Relaxed structures: Zn2Al2S2Se3

In Zn2Al2S2Se3, every Al atom was replaced by Sc, Ga or In. Each began in the structure of Zn2Al2S2Se3, and the atoms and the lattice relaxed within its symmetry.

Zn2Al2S2Se3 (P-3m1), relaxed in rev-vdW-DF2 (VASP):
{"group": "P-3m1", "cell": {"a": 3.783, "c": 15.522}, "sites": [["Al", "2d", "1/3", "2/3", 0.6785], ["S", "2d", "1/3", "2/3", 0.8192], ["Se", "1a", 0, 0, 0], ["Se", "2d", "1/3", "2/3", 0.3941], ["Zn", "2d", "1/3", "2/3", 0.1016]]}

Zn2Al2S2Se3 (P-3m1), relaxed in LDA (GPAW):
{"group": "P-3m1", "cell": {"a": 3.71, "c": 15.228}, "sites": [["Al", "2d", "1/3", "2/3", 0.6789], ["S", "2d", "1/3", "2/3", 0.8214], ["Se", "1a", 0, 0, 0], ["Se", "2d", "1/3", "2/3", 0.3951], ["Zn", "2d", "1/3", "2/3", 0.1011]]}

Zn2Al2S2Se3 (P-3m1), relaxed in SCAN+rVV10 (VASP):
{"group": "P-3m1", "cell": {"a": 3.756, "c": 15.521}, "sites": [["Al", "2d", "1/3", "2/3", 0.6809], ["S", "2d", "1/3", "2/3", 0.8205], ["Se", "1a", 0, 0, 0], ["Se", "2d", "1/3", "2/3", 0.3902], ["Zn", "2d", "1/3", "2/3", 0.1005]]}

Zn2Al2S2Se3 (P-3m1), relaxed in HSE06+D3(BJ) (VASP):
{"group": "P-3m1", "cell": {"a": 3.721, "c": 15.24}, "sites": [["Al", "2d", "1/3", "2/3", 0.6765], ["S", "2d", "1/3", "2/3", 0.8178], ["Se", "1a", 0, 0, 0], ["Se", "2d", "1/3", "2/3", 0.396], ["Zn", "2d", "1/3", "2/3", 0.1019]]}

Zn2Sc2S2Se3 (P-3m1), unstable to distortion according to a learned potential, relaxed in LDA (GPAW):
{"group": "P-3m1", "cell": {"a": 3.814, "c": 15.66}, "sites": [["S", "2d", "1/3", "2/3", 0.8297], ["Sc", "2d", "1/3", "2/3", 0.68], ["Se", "1a", 0, 0, 0], ["Se", "2d", "1/3", "2/3", 0.3989], ["Zn", "2d", "1/3", "2/3", 0.0968]]}

Zn2Sc2S2Se3 (P-3m1), unstable to distortion according to a learned potential, relaxed in SCAN+rVV10 (VASP):
{"group": "P-3m1", "cell": {"a": 3.903, "c": 15.832}, "sites": [["S", "2d", "1/3", "2/3", 0.8279], ["Sc", "2d", "1/3", "2/3", 0.6787], ["Se", "1a", 0, 0, 0], ["Se", "2d", "1/3", "2/3", 0.3979], ["Zn", "2d", "1/3", "2/3", 0.0969]]}

Zn2Sc2S2Se3 (P-3m1), unstable to distortion according to a learned potential, relaxed in HSE06+D3(BJ) (VASP):
{"group": "P-3m1", "cell": {"a": 3.859, "c": 15.65}, "sites": [["S", "2d", "1/3", "2/3", 0.8269], ["Sc", "2d", "1/3", "2/3", 0.6774], ["Se", "1a", 0, 0, 0], ["Se", "2d", "1/3", "2/3", 0.4016], ["Zn", "2d", "1/3", "2/3", 0.0967]]}

Zn2Ga2S2Se3 (P-3m1), unstable to distortion according to a learned potential, relaxed in LDA (GPAW):
{"group": "P-3m1", "cell": {"a": 3.722, "c": 15.206}, "sites": [["Ga", "2d", "1/3", "2/3", 0.6775], ["S", "2d", "1/3", "2/3", 0.823], ["Se", "1a", 0, 0, 0], ["Se", "2d", "1/3", "2/3", 0.398], ["Zn", "2d", "1/3", "2/3", 0.1019]]}

Zn2Ga2S2Se3 (P-3m1), unstable to distortion according to a learned potential, relaxed in SCAN+rVV10 (VASP):
{"group": "P-3m1", "cell": {"a": 3.759, "c": 15.471}, "sites": [["Ga", "2d", "1/3", "2/3", 0.6793], ["S", "2d", "1/3", "2/3", 0.8212], ["Se", "1a", 0, 0, 0], ["Se", "2d", "1/3", "2/3", 0.394], ["Zn", "2d", "1/3", "2/3", 0.1019]]}

Zn2Ga2S2Se3 (P-3m1), unstable to distortion according to a learned potential, relaxed in HSE06+D3(BJ) (VASP):
{"group": "P-3m1", "cell": {"a": 3.734, "c": 15.236}, "sites": [["Ga", "2d", "1/3", "2/3", 0.6763], ["S", "2d", "1/3", "2/3", 0.8194], ["Se", "1a", 0, 0, 0], ["Se", "2d", "1/3", "2/3", 0.3977], ["Zn", "2d", "1/3", "2/3", 0.1021]]}

Zn2In2S2Se3 (P-3m1), unstable to distortion according to a learned potential, relaxed in LDA (GPAW):
{"group": "P-3m1", "cell": {"a": 3.828, "c": 15.626}, "sites": [["In", "2d", "1/3", "2/3", 0.6797], ["S", "2d", "1/3", "2/3", 0.8318], ["Se", "1a", 0, 0, 0], ["Se", "2d", "1/3", "2/3", 0.4052], ["Zn", "2d", "1/3", "2/3", 0.098]]}

Zn2In2S2Se3 (P-3m1), unstable to distortion according to a learned potential, relaxed in r2SCAN+D3(BJ) (GPAW):
{"group": "P-3m1", "cell": {"a": 3.883, "c": 15.966}, "sites": [["In", "2d", "1/3", "2/3", 0.6816], ["S", "2d", "1/3", "2/3", 0.8312], ["Se", "1a", 0, 0, 0], ["Se", "2d", "1/3", "2/3", 0.4007], ["Zn", "2d", "1/3", "2/3", 0.0968]]}

Zn2In2S2Se3 (P-3m1), unstable to distortion according to a learned potential, relaxed in SCAN+rVV10 (VASP):
{"group": "P-3m1", "cell": {"a": 3.885, "c": 16.004}, "sites": [["In", "2d", "1/3", "2/3", 0.6824], ["S", "2d", "1/3", "2/3", 0.8316], ["Se", "1a", 0, 0, 0], ["Se", "2d", "1/3", "2/3", 0.3998], ["Zn", "2d", "1/3", "2/3", 0.0967]]}

Zn2In2S2Se3 (P-3m1), unstable to distortion according to a learned potential, relaxed in HSE06+D3(BJ) (VASP):
{"group": "P-3m1", "cell": {"a": 3.854, "c": 15.709}, "sites": [["In", "2d", "1/3", "2/3", 0.6786], ["S", "2d", "1/3", "2/3", 0.8293], ["Se", "1a", 0, 0, 0], ["Se", "2d", "1/3", "2/3", 0.4049], ["Zn", "2d", "1/3", "2/3", 0.0976]]}

Zn2Sc2S2Se3 (P-3m1), held on the lattice of Zn2Al2S2Se3, relaxed in rev-vdW-DF2 (VASP):
{"group": "P-3m1", "cell": {"a": 3.783, "c": 15.523}, "sites": [["S", "2d", "1/3", "2/3", 0.8246], ["Sc", "2d", "1/3", "2/3", 0.6735], ["Se", "1a", 0, 0, 0], ["Se", "2d", "1/3", "2/3", 0.4092], ["Zn", "2d", "1/3", "2/3", 0.0987]]}

Zn2Sc2S2Se3 (P-3m1), held on the lattice of Zn2Al2S2Se3, relaxed in LDA (GPAW):
{"group": "P-3m1", "cell": {"a": 3.71, "c": 15.229}, "sites": [["S", "2d", "1/3", "2/3", 0.8263], ["Sc", "2d", "1/3", "2/3", 0.674], ["Se", "1a", 0, 0, 0], ["Se", "2d", "1/3", "2/3", 0.4099], ["Zn", "2d", "1/3", "2/3", 0.0987]]}

Zn2Sc2S2Se3 (P-3m1), held on the lattice of Zn2Al2S2Se3, relaxed in SCAN+rVV10 (VASP):
{"group": "P-3m1", "cell": {"a": 3.756, "c": 15.529}, "sites": [["S", "2d", "1/3", "2/3", 0.8262], ["Sc", "2d", "1/3", "2/3", 0.6757], ["Se", "1a", 0, 0, 0], ["Se", "2d", "1/3", "2/3", 0.4073], ["Zn", "2d", "1/3", "2/3", 0.0976]]}

Zn2Sc2S2Se3 (P-3m1), held on the lattice of Zn2Al2S2Se3, relaxed in HSE06+D3(BJ) (VASP):
{"group": "P-3m1", "cell": {"a": 3.721, "c": 15.233}, "sites": [["S", "2d", "1/3", "2/3", 0.8241], ["Sc", "2d", "1/3", "2/3", 0.6726], ["Se", "1a", 0, 0, 0], ["Se", "2d", "1/3", "2/3", 0.412], ["Zn", "2d", "1/3", "2/3", 0.0982]]}
